Relaxed structures from a DFT study of these cases:
- a (101) superlattice of rutile TiO2 and SnO2; 1 and 1 cation planes in turn, stress-free
- rutile SnO2; stress-free

They can include metastable forms, forms that only their symmetry keeps from distorting, and reference structures, such as a clean host or a free molecule. Many lattices were held, and may come from another functional. Learned potentials proposed many of the starting structures, and made any amorphous part.

A crystal, started in the rutile structure (SnTiO4), relaxed in PBEsol with the lattice free:
{"group": "Pc", "cell": {"a": 5.594, "b": 4.694, "c": 5.611, "beta": 112.94}, "sites": [["O", "2a", 0.1346, 0.4511, 0.8271], ["O", "2a", 0.3331, 0.0666, 0.6312], ["O", "2a", 0.6561, 0.4348, 0.3551], ["O", "2a", 0.8528, 0.0463, 0.1613], ["Sn", "2a", 0.4954, 0.2482, 0.9942], ["Ti", "2a", 0.99, 0.247, 0.5174]]}

A crystal, started in the rutile structure (SnTiO4), relaxed in r2SCAN+rVV10 with the lattice free:
{"group": "Pc", "cell": {"a": 5.58, "b": 4.679, "c": 5.593, "beta": 112.78}, "sites": [["O", "2a", 0.1352, 0.4515, 0.8288], ["O", "2a", 0.3342, 0.066, 0.6331], ["O", "2a", 0.6548, 0.4353, 0.3553], ["O", "2a", 0.8521, 0.0466, 0.1599], ["Sn", "2a", 0.495, 0.2487, 0.9951], ["Ti", "2a", 0.9908, 0.2477, 0.514]]}

A crystal, started in the rutile structure (SnTiO4), relaxed in LDA with the lattice free:
{"group": "Pc", "cell": {"a": 5.542, "b": 4.655, "c": 5.555, "beta": 112.75}, "sites": [["O", "2a", 0.1338, 0.4521, 0.8281], ["O", "2a", 0.3336, 0.0671, 0.6313], ["O", "2a", 0.655, 0.434, 0.3568], ["O", "2a", 0.8536, 0.0469, 0.1622], ["Sn", "2a", 0.495, 0.2487, 0.9949], ["Ti", "2a", 0.991, 0.248, 0.5129]]}
